Relaxed crystal structures

Th3SiS8 (I-42m), relaxed in r2SCAN+rVV10:
{"group": "I-42m", "cell": {"a": 6.497, "c": 13.582}, "sites": [["Si", "2a", 0, 0, 0], ["Th", "2b", 0, 0, 0.5], ["Th", "4d", 0, 0.5, 0.25], ["S", "8i", 0.1969, 0.1969, 0.0897], ["S", "8i", 0.1932, 0.1932, 0.3457]]}

Hf3SnS8 (P-3m1), relaxed in r2SCAN+rVV10:
{"group": "P-3m1", "cell": {"a": 7.294, "c": 5.913}, "sites": [["Sn", "1a", 0, 0, 0], ["Hf", "3e", 0.5, 0, 0], ["S", "6i", 0.1678, 0.8322, 0.2453], ["S", "2d", "1/3", "2/3", 0.7577]]}

Hf3ZrS8 (R-3m), relaxed in r2SCAN+rVV10:
{"group": "R-3m", "cell": {"a": 7.272, "c": 17.945}, "sites": [["Zr", "3a", 0, 0, 0], ["Hf", "9d", 0.5, 0, 0.5], ["S", "18h", 0.1637, 0.8363, 0.0852], ["S", "6c", 0, 0, 0.2467]]}

Hf3SiS8 (C2/m), relaxed in r2SCAN+rVV10:
{"group": "C2/m", "cell": {"a": 23.756, "b": 7.344, "c": 6.377, "beta": 101.21}, "sites": [["Hf", "2a", 0, 0, 0], ["Hf", "2b", 0, 0.5, 0], ["Hf", "8j", 0.1262, 0.2492, 0.908], ["Si", "4i", 0.2245, 0, 0.8138], ["S", "8j", 0.0635, 0.2503, 0.1957], ["S", "4i", 0.0621, 0, 0.7198], ["S", "4i", 0.5642, 0, 0.7175], ["S", "4i", 0.1921, 0, 0.1106], ["S", "4i", 0.6834, 0, 0.1524], ["S", "8j", 0.1919, 0.2387, 0.6532]]}

Sn3SiS8 (C2/m), relaxed in r2SCAN+rVV10:
{"group": "C2/m", "cell": {"a": 23.907, "b": 7.46, "c": 6.269, "beta": 100.41}, "sites": [["Sn", "2a", 0, 0, 0], ["Sn", "2b", 0, 0.5, 0], ["Sn", "8j", 0.1268, 0.2487, 0.9155], ["Si", "4i", 0.2269, 0, 0.8208], ["S", "8j", 0.0631, 0.2503, 0.2043], ["S", "4i", 0.0625, 0, 0.7141], ["S", "4i", 0.5656, 0, 0.7147], ["S", "4i", 0.192, 0, 0.1202], ["S", "4i", 0.6825, 0, 0.1635], ["S", "8j", 0.1954, 0.2387, 0.6618]]}

HfSi3S8 (P21), relaxed in r2SCAN+rVV10:
{"group": "P2_1", "cell": {"a": 11.853, "b": 7.455, "c": 19.048, "beta": 97.15}, "sites": [["Hf", "2a", 0.0021, 0, 0.0005], ["Hf", "2a", 0.2556, 0.2503, 0.9737], ["Hf", "2a", 0.2556, 0.7491, 0.9752], ["Si", "2a", 0.4567, -0.0015, 0.9434], ["Si", "2a", 0.297, 0.2735, 0.2941], ["Si", "2a", 0.2298, 0.9996, 0.3767], ["Si", "2a", 0.549, 0.4993, 0.298], ["Si", "2a", 0.4806, 0.7716, 0.3803], ["Si", "2a", 0.7997, 0.2708, 0.2995], ["Si", "2a", 0.7317, 0.9968, 0.3813], ["Si", "2a", 0.0478, 0.4981, 0.2946], ["Si", "2a", 0.9804, 0.7708, 0.3778], ["S", "2a", 0.399, 0.236, 0.8912], ["S", "2a", 0.3985, 0.7588, 0.8931], ["S", "2a", 0.1163, 0.2481, 0.0668], ["S", "2a", 0.1155, 0.7518, 0.0674], ["S", "2a", 0.1369, -0.0003, 0.9102], ["S", "2a", 0.1449, 0.5005, 0.9091], ["S", "2a", 0.3796, 0.0005, 0.0409], ["S", "2a", 0.3606, 0.4985, 0.0543], ["S", "2a", 0.3051, 0.2528, 0.4064], ["S", "2a", 0.222, 0.0197, 0.2643], ["S", "2a", 0.5552, 0.518, 0.4103], ["S", "2a", 0.4733, 0.7524, 0.2682], ["S", "2a", 0.8096, 0.2474, 0.4118], ["S", "2a", 0.7214, 0.0202, 0.2689], ["S", "2a", 0.0584, 0.5195, 0.407], ["S", "2a", 0.9699, 0.7498, 0.2651], ["S", "2a", 0.2042, 0.4997, 0.2494], ["S", "2a", 0.3211, 0.7728, 0.4217], ["S", "2a", 0.4562, 0.2738, 0.2523], ["S", "2a", 0.5734, 0.9984, 0.4244], ["S", "2a", 0.7105, 0.5033, 0.259], ["S", "2a", 0.8239, 0.7677, 0.4231], ["S", "2a", 0.9563, 0.2667, 0.2542], ["S", "2a", 0.0717, 1.0002, 0.4201]]}

ZrSi3S8 (P21), relaxed in r2SCAN+rVV10:
{"group": "P2_1", "cell": {"a": 11.869, "b": 7.526, "c": 19.065, "beta": 97.71}, "sites": [["Zr", "2a", 0.0036, 0, 0.0013], ["Zr", "2a", 0.2557, 0.2508, 0.9717], ["Zr", "2a", 0.256, 0.7485, 0.9737], ["Si", "2a", 0.4569, -0.0017, 0.9424], ["Si", "2a", 0.2962, 0.2729, 0.2949], ["Si", "2a", 0.2305, 0.9992, 0.3767], ["Si", "2a", 0.5482, 0.4988, 0.2992], ["Si", "2a", 0.4814, 0.7712, 0.3805], ["Si", "2a", 0.7992, 0.27, 0.3007], ["Si", "2a", 0.7326, 0.996, 0.3815], ["Si", "2a", 0.0471, 0.4975, 0.2956], ["Si", "2a", 0.9812, 0.7702, 0.3779], ["S", "2a", 0.3993, 0.233, 0.8891], ["S", "2a", 0.3988, 0.7611, 0.8913], ["S", "2a", 0.1186, 0.2484, 0.0667], ["S", "2a", 0.1177, 0.7514, 0.0675], ["S", "2a", 0.1349, -0.0006, 0.9088], ["S", "2a", 0.1436, 0.5008, 0.9071], ["S", "2a", 0.3823, 0.0008, 0.0398], ["S", "2a", 0.3612, 0.4981, 0.0544], ["S", "2a", 0.3051, 0.2504, 0.4072], ["S", "2a", 0.2218, 0.0211, 0.2643], ["S", "2a", 0.5551, 0.5195, 0.4113], ["S", "2a", 0.4734, 0.75, 0.2684], ["S", "2a", 0.81, 0.2445, 0.4129], ["S", "2a", 0.7215, 0.0215, 0.2692], ["S", "2a", 0.0588, 0.521, 0.408], ["S", "2a", 0.9697, 0.7471, 0.2653], ["S", "2a", 0.2029, 0.4976, 0.2506], ["S", "2a", 0.3222, 0.7739, 0.4214], ["S", "2a", 0.4551, 0.2749, 0.2536], ["S", "2a", 0.5747, 0.9963, 0.4243], ["S", "2a", 0.7097, 0.5011, 0.2608], ["S", "2a", 0.8253, 0.7685, 0.423], ["S", "2a", 0.9552, 0.2677, 0.2557], ["S", "2a", 0.0729, 0.9982, 0.4197]]}

ZrSi3S8 (P21/c), relaxed in r2SCAN+rVV10:
{"group": "P2_1/c", "cell": {"a": 24.362, "b": 7.469, "c": 6.075, "beta": 94.3}, "sites": [["Zr", "4e", -0.0002, 0.1252, 0.7495], ["Si", "4e", 0.2164, 0.1382, 0.166], ["Si", "4e", 0.2801, 0.8619, 0.0273], ["Si", "4e", 0.4679, 0.1377, 0.5686], ["S", "4e", 0.0603, 0.1248, 0.1063], ["S", "4e", 0.0605, 0.6248, 0.1074], ["S", "4e", 0.3038, 0.1147, 0.169], ["S", "4e", 0.1926, 0.8855, 0.0237], ["S", "4e", 0.1835, 0.3636, 0.9846], ["S", "4e", 0.3136, 0.638, 0.2098], ["S", "4e", 0.5553, 0.1155, 0.5734], ["S", "4e", 0.4343, 0.3616, 0.386]]}
